Relaxed structures from a DFT study of the bcc Mo(110) / 3.6 H atoms per nm² / bcc Mo(110) junction

They can include metastable forms and reference structures, such as a clean host or a free molecule. Learned potentials proposed many of the starting structures, and made any amorphous part.

The stack (H2Mo80), relaxed in r2SCAN under constraints:
82
Lattice="7.7178 0 0 2.5726 7.2764 0 0 0 34" pbc="T T F"
Mo 3.859 0 6.5
Mo 1.286 0.91 6.5
Mo 6.431 1.819 6.5
Mo 3.859 2.729 6.5
Mo 1.286 3.638 6.5
Mo 6.431 4.548 6.5
Mo 3.859 5.457 6.5
Mo 9.004 6.367 6.5
Mo 0 0 8.728
Mo 5.145 0.91 8.728
Mo 2.573 1.819 8.728
Mo 7.718 2.729 8.728
Mo 5.145 3.638 8.728
Mo 2.573 4.548 8.728
Mo 7.718 5.457 8.728
Mo 5.145 6.367 8.728
Mo 3.862 0 10.957
Mo 1.284 0.909 10.957
Mo 6.435 1.815 10.958
Mo 3.858 2.728 10.957
Mo 8.999 3.636 10.952
Mo 6.435 4.551 10.952
Mo 3.86 5.459 10.957
Mo 9 6.371 10.958
Mo 0.002 0.007 13.2
Mo 5.143 0.903 13.201
Mo 2.572 1.807 13.191
Mo 7.722 2.724 13.194
Mo 5.198 3.625 13.157
Mo 2.519 4.562 13.156
Mo 7.711 5.463 13.196
Mo 5.148 6.38 13.193
H 3.86 4.092 14.322
Mo 1.288 0.92 15.435
Mo 6.433 1.826 15.435
Mo 8.988 3.64 15.437
Mo 6.442 4.542 15.443
Mo 8.997 6.365 15.434
Mo 6.435 7.271 15.44
Mo 3.86 2.666 15.481
Mo 3.862 5.517 15.478
Mo 7.717 0.063 17.64
Mo 2.569 4.488 17.644
Mo 5.143 0.903 17.687
Mo 2.571 1.808 17.687
Mo 7.714 2.734 17.682
Mo 5.152 3.64 17.688
Mo 7.707 5.463 17.678
Mo 5.161 6.365 17.685
H 2.575 5.915 18.799
Mo 3.855 0.004 19.928
Mo 1.287 0.921 19.93
Mo 6.434 1.825 19.921
Mo 3.857 2.721 19.922
Mo 1.283 3.625 19.929
Mo 6.439 4.542 19.926
Mo 3.913 5.442 19.965
Mo 8.952 6.379 19.964
Mo 0.002 0 22.164
Mo 5.142 0.912 22.163
Mo 2.575 1.818 22.164
Mo 7.716 2.728 22.164
Mo 5.15 3.633 22.164
Mo 2.572 4.545 22.164
Mo 7.715 5.452 22.17
Mo 5.151 6.368 22.17
Mo 1.287 0.908 24.393
Mo 6.432 1.818 24.393
Mo 3.86 2.727 24.393
Mo 1.287 3.637 24.393
Mo 6.432 4.546 24.393
Mo 3.86 5.456 24.393
Mo 9.005 6.365 24.393
Mo 6.432 7.275 24.393
Mo 5.146 0.908 26.621
Mo 2.574 1.818 26.621
Mo 7.719 2.727 26.621
Mo 5.146 3.637 26.621
Mo 2.574 4.546 26.621
Mo 7.719 5.456 26.621
Mo 5.146 6.365 26.621
Mo 2.574 7.275 26.621

The stack (H2Mo80), relaxed in r2SCAN under constraints:
82
Lattice="7.7178 0 0 2.5726 7.2764 0 0 0 34" pbc="T T F"
Mo 3.859 0 6.5
Mo 1.286 0.91 6.5
Mo 6.431 1.819 6.5
Mo 3.859 2.729 6.5
Mo 1.286 3.638 6.5
Mo 6.431 4.548 6.5
Mo 3.859 5.457 6.5
Mo 9.004 6.367 6.5
Mo 0 0 8.728
Mo 5.145 0.91 8.728
Mo 2.573 1.819 8.728
Mo 7.718 2.729 8.728
Mo 5.145 3.638 8.728
Mo 2.573 4.548 8.728
Mo 7.718 5.457 8.728
Mo 5.145 6.367 8.728
Mo 1.292 0.913 10.953
Mo 6.433 1.819 10.957
Mo 3.855 2.733 10.957
Mo 1.289 3.638 10.957
Mo 6.429 4.548 10.958
Mo 3.863 5.452 10.958
Mo 9.003 6.366 10.957
Mo 6.427 7.273 10.951
Mo 5.091 0.925 13.156
Mo 2.57 1.825 13.196
Mo 7.72 2.742 13.194
Mo 5.147 3.643 13.2
Mo 2.571 4.542 13.199
Mo 7.715 5.443 13.193
Mo 5.152 6.362 13.196
Mo 2.627 7.261 13.155
H 6.432 0.459 14.315
Mo 3.849 0.005 15.444
Mo 1.302 0.908 15.435
Mo 3.854 2.729 15.438
Mo 1.29 3.631 15.442
Mo 6.428 4.555 15.443
Mo 3.868 5.456 15.433
Mo 6.434 1.879 15.477
Mo 8.999 6.308 15.47
Mo 7.707 0.018 17.616
Mo 5.142 0.911 17.683
Mo 2.574 1.822 17.679
Mo 7.723 2.737 17.688
Mo 5.144 3.64 17.677
Mo 2.575 4.53 17.675
Mo 7.711 5.454 17.684
Mo 5.159 6.364 17.675
H 2.889 6.831 19.364
Mo 1.33 0.968 19.943
Mo 6.427 1.827 19.918
Mo 3.868 2.721 19.92
Mo 1.292 3.644 19.923
Mo 6.435 4.54 19.923
Mo 3.896 5.406 19.936
Mo 8.938 6.347 19.943
Mo 6.425 7.274 19.921
Mo 0.002 0.001 22.172
Mo 5.146 0.911 22.161
Mo 2.582 1.824 22.166
Mo 7.717 2.73 22.162
Mo 5.152 3.632 22.16
Mo 2.573 4.546 22.16
Mo 7.713 5.454 22.167
Mo 5.147 6.367 22.163
Mo 3.861 0 24.391
Mo 1.288 0.909 24.391
Mo 6.433 1.819 24.391
Mo 3.861 2.728 24.391
Mo 1.288 3.638 24.391
Mo 6.433 4.547 24.391
Mo 3.861 5.457 24.391
Mo 9.006 6.367 24.391
Mo 0.002 0 26.619
Mo 5.147 0.909 26.619
Mo 2.575 1.819 26.619
Mo 7.72 2.728 26.619
Mo 5.147 3.638 26.619
Mo 2.575 4.547 26.619
Mo 7.72 5.457 26.619
Mo 5.147 6.367 26.619

The stack (H2Mo80), relaxed in r2SCAN under constraints:
82
Lattice="7.7178 0 0 2.5726 7.2764 0 0 0 34" pbc="T T F"
Mo 3.859 0 6.5
Mo 1.286 0.91 6.5
Mo 6.431 1.819 6.5
Mo 3.859 2.729 6.5
Mo 1.286 3.638 6.5
Mo 6.431 4.548 6.5
Mo 3.859 5.457 6.5
Mo 9.004 6.367 6.5
Mo 0 0 8.728
Mo 5.145 0.91 8.728
Mo 2.573 1.819 8.728
Mo 7.718 2.729 8.728
Mo 5.145 3.638 8.728
Mo 2.573 4.548 8.728
Mo 7.718 5.457 8.728
Mo 5.145 6.367 8.728
Mo 1.286 0.907 10.955
Mo 6.433 1.819 10.957
Mo 3.857 2.729 10.957
Mo 1.287 3.641 10.955
Mo 6.436 4.552 10.953
Mo 3.857 5.461 10.959
Mo 9.006 6.363 10.959
Mo 6.427 7.272 10.953
Mo 5.139 0.857 13.158
Mo 2.556 1.818 13.186
Mo 7.735 2.73 13.186
Mo 5.152 3.691 13.158
Mo 2.562 4.552 13.2
Mo 7.725 5.449 13.196
Mo 5.138 6.375 13.196
Mo 2.583 7.272 13.2
H 5.145 2.274 14.341
Mo 1.296 0.899 15.447
Mo 6.543 1.787 15.446
Mo 3.748 2.76 15.446
Mo 8.995 3.649 15.447
Mo 6.43 4.575 15.447
Mo 3.865 5.469 15.446
Mo 8.998 6.356 15.447
Mo 6.433 7.249 15.447
H 5.146 2.274 16.551
Mo 5.139 0.858 17.736
Mo 2.557 1.818 17.708
Mo 7.734 2.73 17.708
Mo 5.151 3.69 17.736
Mo 2.562 4.552 17.693
Mo 7.724 5.45 17.699
Mo 5.139 6.374 17.699
Mo 2.583 7.272 17.693
Mo 1.286 0.908 19.934
Mo 6.433 1.819 19.932
Mo 3.857 2.729 19.932
Mo 9.004 3.64 19.934
Mo 6.437 4.553 19.937
Mo 3.857 5.461 19.931
Mo 9.006 6.363 19.931
Mo 6.426 7.271 19.937
Mo 0.001 0.001 22.161
Mo 5.145 0.909 22.161
Mo 2.572 1.819 22.163
Mo 7.718 2.729 22.163
Mo 5.146 3.639 22.161
Mo 2.572 4.547 22.161
Mo 7.719 5.458 22.165
Mo 5.144 6.367 22.165
Mo 3.859 0.001 24.391
Mo 1.286 0.91 24.391
Mo 6.431 1.82 24.391
Mo 3.859 2.729 24.391
Mo 1.286 3.639 24.391
Mo 6.431 4.548 24.391
Mo 3.859 5.458 24.391
Mo 9.004 6.367 24.391
Mo 0 0.001 26.619
Mo 5.145 0.91 26.619
Mo 2.573 1.82 26.619
Mo 7.718 2.729 26.619
Mo 5.145 3.639 26.619
Mo 2.573 4.548 26.619
Mo 7.718 5.458 26.619
Mo 5.145 6.367 26.619

The stack (H2Mo80), relaxed in r2SCAN under constraints:
82
Lattice="7.7178 0 0 2.5726 7.2764 0 0 0 34" pbc="T T F"
Mo 3.859 0 6.5
Mo 1.286 0.91 6.5
Mo 6.431 1.819 6.5
Mo 3.859 2.729 6.5
Mo 1.286 3.638 6.5
Mo 6.431 4.548 6.5
Mo 3.859 5.457 6.5
Mo 9.004 6.367 6.5
Mo 0 0 8.728
Mo 5.145 0.91 8.728
Mo 2.573 1.819 8.728
Mo 7.718 2.729 8.728
Mo 5.145 3.638 8.728
Mo 2.573 4.548 8.728
Mo 7.718 5.457 8.728
Mo 5.145 6.367 8.728
Mo 3.858 0.001 10.96
Mo 1.289 0.911 10.958
Mo 6.43 1.819 10.96
Mo 3.861 2.728 10.954
Mo 9.001 3.636 10.952
Mo 6.43 4.546 10.958
Mo 3.863 5.459 10.952
Mo 9.002 6.37 10.955
Mo 2.584 4.531 13.132
Mo 0.007 0.016 13.182
Mo 5.138 0.918 13.184
Mo 2.575 1.815 13.2
Mo 7.715 2.729 13.194
Mo 5.15 3.636 13.2
Mo 7.701 5.457 13.182
Mo 5.145 6.368 13.194
H 2.26 4.991 14.888
Mo 3.853 0.008 15.443
Mo 1.284 0.904 15.442
Mo 6.425 1.829 15.442
Mo 3.869 2.716 15.436
Mo 6.438 4.55 15.441
Mo 8.95 6.445 15.381
Mo 8.968 3.564 15.459
Mo 3.939 5.467 15.461
H 9.332 5.901 17.101
Mo 0.041 0.045 17.713
Mo 5.138 0.919 17.687
Mo 2.584 1.805 17.693
Mo 7.717 2.724 17.699
Mo 5.155 3.624 17.693
Mo 2.615 4.487 17.729
Mo 7.662 5.433 17.713
Mo 5.151 6.364 17.7
Mo 1.297 0.907 19.936
Mo 6.435 1.815 19.93
Mo 3.868 2.716 19.929
Mo 1.29 3.63 19.931
Mo 6.43 4.538 19.937
Mo 3.867 5.452 19.931
Mo 9.007 6.363 19.941
Mo 6.435 7.271 19.93
Mo 5.151 0.902 22.16
Mo 2.578 1.812 22.162
Mo 7.723 2.722 22.162
Mo 5.15 3.631 22.162
Mo 2.579 4.539 22.16
Mo 7.723 5.45 22.161
Mo 5.151 6.36 22.163
Mo 2.578 7.269 22.161
Mo 1.292 0.902 24.389
Mo 6.437 1.812 24.389
Mo 3.865 2.721 24.389
Mo 1.292 3.631 24.389
Mo 6.437 4.54 24.389
Mo 3.865 5.45 24.389
Mo 9.01 6.359 24.389
Mo 6.437 7.269 24.389
Mo 5.151 0.902 26.617
Mo 2.578 1.812 26.617
Mo 7.724 2.721 26.617
Mo 5.151 3.631 26.617
Mo 2.578 4.54 26.617
Mo 7.724 5.45 26.617
Mo 5.151 6.359 26.617
Mo 2.578 7.269 26.617

The stack (H2Mo80), relaxed in r2SCAN under constraints:
82
Lattice="7.7178 0 0 2.5726 7.2764 0 0 0 34" pbc="T T F"
Mo 3.859 0 6.5
Mo 1.286 0.91 6.5
Mo 6.431 1.819 6.5
Mo 3.859 2.729 6.5
Mo 1.286 3.638 6.5
Mo 6.431 4.548 6.5
Mo 3.859 5.457 6.5
Mo 9.004 6.367 6.5
Mo 0 0 8.728
Mo 5.145 0.91 8.728
Mo 2.573 1.819 8.728
Mo 7.718 2.729 8.728
Mo 5.145 3.638 8.728
Mo 2.573 4.548 8.728
Mo 7.718 5.457 8.728
Mo 5.145 6.367 8.728
Mo 3.861 0.003 10.955
Mo 1.286 0.912 10.958
Mo 6.432 1.818 10.958
Mo 3.858 2.729 10.956
Mo 9.002 3.637 10.956
Mo 6.432 4.548 10.956
Mo 3.861 5.456 10.956
Mo 9.001 6.367 10.958
Mo 7.716 0.002 13.176
Mo 5.144 0.914 13.193
Mo 2.575 1.825 13.185
Mo 7.714 2.732 13.192
Mo 5.153 3.627 13.184
Mo 2.567 4.546 13.18
Mo 7.71 5.457 13.185
Mo 5.15 6.372 13.18
Mo 3.888 5.416 15.338
Mo 3.853 0.002 15.43
Mo 1.317 0.971 15.415
Mo 6.426 1.827 15.432
Mo 3.859 2.714 15.426
Mo 9.004 3.647 15.429
Mo 6.444 4.543 15.427
Mo 8.936 6.357 15.416
H 2.898 6.815 16.011
H 4.168 5.018 17.123
Mo 5.143 0.913 17.684
Mo 2.573 1.832 17.689
Mo 7.714 2.733 17.684
Mo 5.179 3.59 17.703
Mo 2.501 4.526 17.716
Mo 7.706 5.461 17.689
Mo 5.188 6.429 17.715
Mo 7.693 0.035 17.752
Mo 3.858 0.013 19.932
Mo 1.282 0.923 19.938
Mo 6.428 1.823 19.933
Mo 3.854 2.736 19.927
Mo 8.99 3.643 19.933
Mo 6.427 4.556 19.927
Mo 3.855 5.463 19.944
Mo 8.993 6.375 19.938
Mo 7.713 0.007 22.161
Mo 5.139 0.918 22.162
Mo 2.569 1.828 22.162
Mo 7.712 2.737 22.162
Mo 5.141 3.644 22.161
Mo 2.566 4.555 22.16
Mo 7.711 5.464 22.162
Mo 5.141 6.375 22.16
Mo 3.853 0.008 24.39
Mo 1.281 0.917 24.39
Mo 6.426 1.827 24.39
Mo 3.853 2.737 24.39
Mo 8.999 3.646 24.39
Mo 6.426 4.556 24.39
Mo 3.853 5.465 24.39
Mo 8.999 6.375 24.39
Mo 7.712 0.008 26.617
Mo 5.14 0.917 26.617
Mo 2.567 1.827 26.617
Mo 7.712 2.737 26.617
Mo 5.14 3.646 26.617
Mo 2.567 4.556 26.617
Mo 7.712 5.465 26.617
Mo 5.14 6.375 26.617

The stack (H2Mo80), relaxed in r2SCAN under constraints:
82
Lattice="7.7178 0 0 2.5726 7.2764 0 0 0 34" pbc="T T F"
Mo 3.859 0 6.5
Mo 1.286 0.91 6.5
Mo 6.431 1.819 6.5
Mo 3.859 2.729 6.5
Mo 1.286 3.638 6.5
Mo 6.431 4.548 6.5
Mo 3.859 5.457 6.5
Mo 9.004 6.367 6.5
Mo 0 0 8.728
Mo 5.145 0.91 8.728
Mo 2.573 1.819 8.728
Mo 7.718 2.729 8.728
Mo 5.145 3.638 8.728
Mo 2.573 4.548 8.728
Mo 7.718 5.457 8.728
Mo 5.145 6.367 8.728
Mo 3.858 0 10.957
Mo 1.286 0.91 10.955
Mo 6.432 1.82 10.957
Mo 3.86 2.727 10.958
Mo 9.004 3.64 10.955
Mo 6.431 4.548 10.955
Mo 3.858 5.458 10.955
Mo 9.006 6.364 10.957
Mo 0.001 0.003 13.187
Mo 5.146 0.909 13.178
Mo 2.569 1.823 13.187
Mo 7.721 2.734 13.182
Mo 5.142 3.643 13.187
Mo 2.579 4.539 13.187
Mo 7.714 5.458 13.188
Mo 5.138 6.366 13.181
Mo 1.286 0.916 15.419
Mo 6.462 1.879 15.404
Mo 3.856 2.733 15.429
Mo 1.288 3.635 15.425
Mo 6.425 4.552 15.419
Mo 3.86 5.455 15.426
Mo 9.041 6.314 15.392
Mo 6.365 7.266 15.404
H 5.468 0.452 16.009
Mo 0.045 0.062 17.659
Mo 5.121 0.942 17.748
Mo 2.571 1.821 17.674
Mo 7.717 2.741 17.676
Mo 5.142 3.642 17.675
Mo 2.607 4.497 17.661
Mo 7.645 5.434 17.661
Mo 5.133 6.37 17.676
H 9.317 5.923 18.24
Mo 3.844 0.008 19.928
Mo 1.28 0.921 19.922
Mo 6.427 1.835 19.928
Mo 3.852 2.737 19.931
Mo 8.996 3.634 19.924
Mo 6.421 4.557 19.923
Mo 3.865 5.464 19.923
Mo 8.987 6.39 19.989
Mo 7.714 0.011 22.165
Mo 5.135 0.922 22.164
Mo 2.565 1.83 22.157
Mo 7.711 2.74 22.159
Mo 5.137 3.649 22.157
Mo 2.566 4.555 22.161
Mo 7.707 5.465 22.165
Mo 5.135 6.376 22.159
Mo 3.851 0.01 24.389
Mo 1.278 0.92 24.389
Mo 6.424 1.829 24.389
Mo 3.851 2.739 24.389
Mo 8.996 3.648 24.389
Mo 6.424 4.558 24.389
Mo 3.851 5.467 24.389
Mo 8.996 6.377 24.389
Mo 7.71 0.01 26.617
Mo 5.137 0.92 26.617
Mo 2.565 1.829 26.617
Mo 7.71 2.739 26.617
Mo 5.137 3.648 26.617
Mo 2.565 4.558 26.617
Mo 7.71 5.467 26.617
Mo 5.137 6.377 26.617

The stack (H2Mo80), relaxed in r2SCAN under constraints:
82
Lattice="7.7178 0 0 2.5726 7.2764 0 0 0 34" pbc="T T F"
Mo 3.859 0 6.5
Mo 1.286 0.91 6.5
Mo 6.431 1.819 6.5
Mo 3.859 2.729 6.5
Mo 1.286 3.638 6.5
Mo 6.431 4.548 6.5
Mo 3.859 5.457 6.5
Mo 9.004 6.367 6.5
Mo 0 0 8.728
Mo 5.145 0.91 8.728
Mo 2.573 1.819 8.728
Mo 7.718 2.729 8.728
Mo 5.145 3.638 8.728
Mo 2.573 4.548 8.728
Mo 7.718 5.457 8.728
Mo 5.145 6.367 8.728
Mo 3.859 0.001 10.957
Mo 1.286 0.908 10.957
Mo 6.432 1.82 10.957
Mo 3.865 2.731 10.953
Mo 9 3.644 10.958
Mo 6.436 4.542 10.958
Mo 3.853 5.455 10.953
Mo 9.004 6.366 10.957
Mo 7.705 0.004 13.193
Mo 5.158 0.905 13.193
Mo 2.577 1.877 13.156
Mo 7.711 2.725 13.201
Mo 5.151 3.631 13.193
Mo 2.567 4.555 13.193
Mo 7.725 5.461 13.201
Mo 5.141 6.309 13.156
H 2.573 0.455 14.318
Mo 6.426 1.825 15.441
Mo 3.865 2.744 15.437
Mo 9.002 3.648 15.435
Mo 6.433 4.538 15.436
Mo 3.853 5.442 15.437
Mo 9.01 6.361 15.441
Mo 1.232 0.924 15.479
Mo 6.487 7.262 15.479
Mo 2.579 1.877 17.643
Mo 5.139 6.309 17.643
Mo 7.703 0.001 17.685
Mo 5.16 0.909 17.685
Mo 7.707 2.732 17.687
Mo 5.153 3.63 17.681
Mo 2.566 4.556 17.681
Mo 7.729 5.453 17.687
H 2.573 0.455 18.805
Mo 6.427 1.825 19.928
Mo 3.861 2.743 19.929
Mo 1.291 3.642 19.921
Mo 6.427 4.543 19.921
Mo 3.858 5.443 19.929
Mo 9.009 6.361 19.928
Mo 1.231 0.926 19.966
Mo 6.487 7.26 19.966
Mo 5.149 0.913 22.17
Mo 2.575 1.819 22.164
Mo 7.713 2.734 22.163
Mo 5.148 3.638 22.164
Mo 2.57 4.548 22.164
Mo 7.723 5.453 22.163
Mo 5.143 6.367 22.164
Mo 10.287 7.273 22.17
Mo 3.859 0.001 24.393
Mo 1.286 0.91 24.393
Mo 6.432 1.82 24.393
Mo 3.859 2.729 24.393
Mo 1.286 3.639 24.393
Mo 6.432 4.549 24.393
Mo 3.859 5.458 24.393
Mo 9.004 6.368 24.393
Mo 0 0.001 26.621
Mo 5.145 0.91 26.621
Mo 2.573 1.82 26.621
Mo 7.718 2.729 26.621
Mo 5.145 3.639 26.621
Mo 2.573 4.549 26.621
Mo 7.718 5.458 26.621
Mo 5.145 6.368 26.621

The stack (H2Mo80), relaxed in r2SCAN under constraints:
82
Lattice="7.7178 0 0 2.5726 7.2764 0 0 0 34" pbc="T T F"
Mo 3.859 0 6.5
Mo 1.286 0.91 6.5
Mo 6.431 1.819 6.5
Mo 3.859 2.729 6.5
Mo 1.286 3.638 6.5
Mo 6.431 4.548 6.5
Mo 3.859 5.457 6.5
Mo 9.004 6.367 6.5
Mo 0 0 8.728
Mo 5.145 0.91 8.728
Mo 2.573 1.819 8.728
Mo 7.718 2.729 8.728
Mo 5.145 3.638 8.728
Mo 2.573 4.548 8.728
Mo 7.718 5.457 8.728
Mo 5.145 6.367 8.728
Mo 3.859 0.002 10.955
Mo 1.287 0.91 10.957
Mo 6.433 1.82 10.959
Mo 3.857 2.728 10.958
Mo 1.288 3.638 10.955
Mo 6.429 4.545 10.952
Mo 3.861 5.458 10.959
Mo 9.003 6.366 10.958
Mo 0.003 0.001 13.186
Mo 5.141 0.914 13.188
Mo 2.574 1.819 13.19
Mo 7.721 2.733 13.184
Mo 5.145 3.638 13.188
Mo 2.576 4.543 13.188
Mo 7.707 5.45 13.178
Mo 5.151 6.369 13.183
Mo 8.947 6.326 15.349
Mo 3.845 0.01 15.425
Mo 1.299 0.919 15.422
Mo 6.44 1.879 15.397
Mo 3.851 2.724 15.438
Mo 1.291 3.62 15.426
Mo 6.432 4.55 15.43
Mo 3.918 5.445 15.398
H 6.442 0.445 16.562
H 2.567 5.925 16.559
Mo 5.09 0.925 17.722
Mo 2.576 1.82 17.691
Mo 7.717 2.75 17.694
Mo 5.157 3.646 17.682
Mo 2.569 4.491 17.723
Mo 7.709 5.451 17.698
Mo 5.163 6.36 17.695
Mo 0.062 0.043 17.771
Mo 3.857 0 19.937
Mo 1.301 0.92 19.942
Mo 6.432 1.827 19.932
Mo 3.863 2.731 19.932
Mo 1.287 3.637 19.936
Mo 6.434 4.551 19.93
Mo 3.868 5.456 19.932
Mo 9.006 6.369 19.934
Mo 0.005 0.003 22.162
Mo 5.148 0.912 22.161
Mo 2.58 1.824 22.168
Mo 7.721 2.732 22.164
Mo 5.152 3.642 22.161
Mo 2.576 4.55 22.161
Mo 7.721 5.46 22.163
Mo 5.15 6.368 22.165
Mo 3.863 0.003 24.391
Mo 1.291 0.913 24.391
Mo 6.436 1.822 24.391
Mo 3.863 2.732 24.391
Mo 1.291 3.642 24.391
Mo 6.436 4.551 24.391
Mo 3.863 5.461 24.391
Mo 9.008 6.37 24.391
Mo 0.004 0.003 26.619
Mo 5.149 0.913 26.619
Mo 2.577 1.822 26.619
Mo 7.722 2.732 26.619
Mo 5.149 3.642 26.619
Mo 2.577 4.551 26.619
Mo 7.722 5.461 26.619
Mo 5.149 6.37 26.619

The stack (H2Mo80), relaxed in r2SCAN under constraints:
82
Lattice="7.7178 0 0 2.5726 7.2764 0 0 0 34" pbc="T T F"
Mo 3.859 0 6.5
Mo 1.286 0.91 6.5
Mo 6.431 1.819 6.5
Mo 3.859 2.729 6.5
Mo 1.286 3.638 6.5
Mo 6.431 4.548 6.5
Mo 3.859 5.457 6.5
Mo 9.004 6.367 6.5
Mo 0 0 8.728
Mo 5.145 0.91 8.728
Mo 2.573 1.819 8.728
Mo 7.718 2.729 8.728
Mo 5.145 3.638 8.728
Mo 2.573 4.548 8.728
Mo 7.718 5.457 8.728
Mo 5.145 6.367 8.728
Mo 1.281 0.907 10.953
Mo 6.432 1.819 10.958
Mo 3.859 2.73 10.957
Mo 1.287 3.638 10.956
Mo 6.431 4.549 10.957
Mo 3.865 5.46 10.953
Mo 9 6.373 10.958
Mo 6.436 7.272 10.957
Mo 7.714 0.007 13.195
Mo 5.152 0.912 13.201
Mo 2.568 1.76 13.155
Mo 7.708 2.732 13.192
Mo 5.158 3.635 13.194
Mo 2.576 4.607 13.156
Mo 7.711 5.455 13.199
Mo 5.152 6.36 13.194
H 2.57 3.184 14.315
Mo 1.281 0.892 15.437
Mo 6.44 1.812 15.441
Mo 6.435 4.556 15.435
Mo 3.862 5.469 15.443
Mo 9.003 6.379 15.437
Mo 6.433 7.269 15.436
Mo 3.917 2.713 15.466
Mo 8.951 3.653 15.481
Mo 7.709 0.006 17.684
Mo 5.157 0.897 17.688
Mo 2.533 1.76 17.664
Mo 7.72 2.727 17.69
Mo 5.214 3.658 17.67
Mo 2.538 4.601 17.669
Mo 7.711 5.469 17.685
Mo 5.147 6.36 17.683
H 3.543 3.174 18.244
Mo 1.287 0.905 19.927
Mo 6.437 1.815 19.925
Mo 8.992 3.639 19.929
Mo 6.436 4.548 19.93
Mo 3.864 5.471 19.931
Mo 9.006 6.368 19.928
Mo 6.433 7.271 19.922
Mo 3.874 2.71 19.99
Mo 5.151 0.905 22.165
Mo 2.571 1.815 22.168
Mo 7.722 2.725 22.162
Mo 5.151 3.638 22.169
Mo 2.575 4.548 22.163
Mo 7.721 5.456 22.158
Mo 5.149 6.365 22.161
Mo 2.574 7.273 22.16
Mo 1.29 0.907 24.391
Mo 6.435 1.817 24.391
Mo 3.862 2.726 24.391
Mo 1.29 3.636 24.391
Mo 6.435 4.546 24.391
Mo 3.862 5.455 24.391
Mo 9.007 6.365 24.391
Mo 6.435 7.274 24.391
Mo 5.148 0.907 26.619
Mo 2.576 1.817 26.619
Mo 7.721 2.726 26.619
Mo 5.148 3.636 26.619
Mo 2.576 4.546 26.619
Mo 7.721 5.455 26.619
Mo 5.148 6.365 26.619
Mo 2.576 7.274 26.619

The stack (H2Mo80), relaxed in r2SCAN under constraints:
82
Lattice="7.7178 0 0 2.5726 7.2764 0 0 0 34" pbc="T T F"
Mo 3.859 0 6.5
Mo 1.286 0.91 6.5
Mo 6.431 1.819 6.5
Mo 3.859 2.729 6.5
Mo 1.286 3.638 6.5
Mo 6.431 4.548 6.5
Mo 3.859 5.457 6.5
Mo 9.004 6.367 6.5
Mo 0 0 8.728
Mo 5.145 0.91 8.728
Mo 2.573 1.819 8.728
Mo 7.718 2.729 8.728
Mo 5.145 3.638 8.728
Mo 2.573 4.548 8.728
Mo 7.718 5.457 8.728
Mo 5.145 6.367 8.728
Mo 3.86 0.002 10.957
Mo 1.282 0.913 10.958
Mo 6.433 1.82 10.958
Mo 3.857 2.728 10.958
Mo 1.29 3.635 10.958
Mo 6.43 4.546 10.957
Mo 3.856 5.455 10.951
Mo 9.007 6.369 10.951
Mo 7.707 0.001 13.191
Mo 5.148 0.92 13.194
Mo 2.576 1.825 13.2
Mo 7.714 2.723 13.2
Mo 5.142 3.627 13.194
Mo 2.583 4.546 13.191
Mo 7.766 5.447 13.157
Mo 5.097 6.377 13.157
H 6.431 5.911 14.328
Mo 1.274 0.851 15.401
Mo 6.427 1.816 15.445
Mo 3.863 2.731 15.445
Mo 9.017 3.697 15.401
Mo 3.872 0.058 15.493
Mo 6.419 4.489 15.493
Mo 3.854 5.455 15.451
Mo 9.009 6.369 15.451
H 1.286 2.274 16.567
Mo 5.156 0.907 17.706
Mo 2.621 1.808 17.739
Mo 7.67 2.739 17.739
Mo 5.135 3.64 17.706
Mo 2.575 4.557 17.703
Mo 7.721 5.464 17.696
Mo 5.142 6.36 17.696
Mo 2.571 7.266 17.703
Mo 1.286 0.907 19.934
Mo 6.428 1.815 19.942
Mo 3.863 2.732 19.942
Mo 1.287 3.64 19.934
Mo 6.428 4.551 19.934
Mo 3.859 5.456 19.934
Mo 9.004 6.368 19.933
Mo 6.435 7.272 19.934
Mo 5.145 0.907 22.167
Mo 2.574 1.819 22.163
Mo 7.717 2.728 22.163
Mo 5.146 3.641 22.167
Mo 2.572 4.549 22.166
Mo 7.719 5.458 22.164
Mo 5.144 6.367 22.164
Mo 2.574 7.275 22.166
Mo 3.859 0 24.393
Mo 1.286 0.91 24.393
Mo 6.432 1.82 24.393
Mo 3.859 2.729 24.393
Mo 1.286 3.639 24.393
Mo 6.432 4.548 24.393
Mo 3.859 5.458 24.393
Mo 9.004 6.367 24.393
Mo 0 0 26.621
Mo 5.145 0.91 26.621
Mo 2.573 1.82 26.621
Mo 7.718 2.729 26.621
Mo 5.145 3.639 26.621
Mo 2.573 4.548 26.621
Mo 7.718 5.458 26.621
Mo 5.145 6.367 26.621
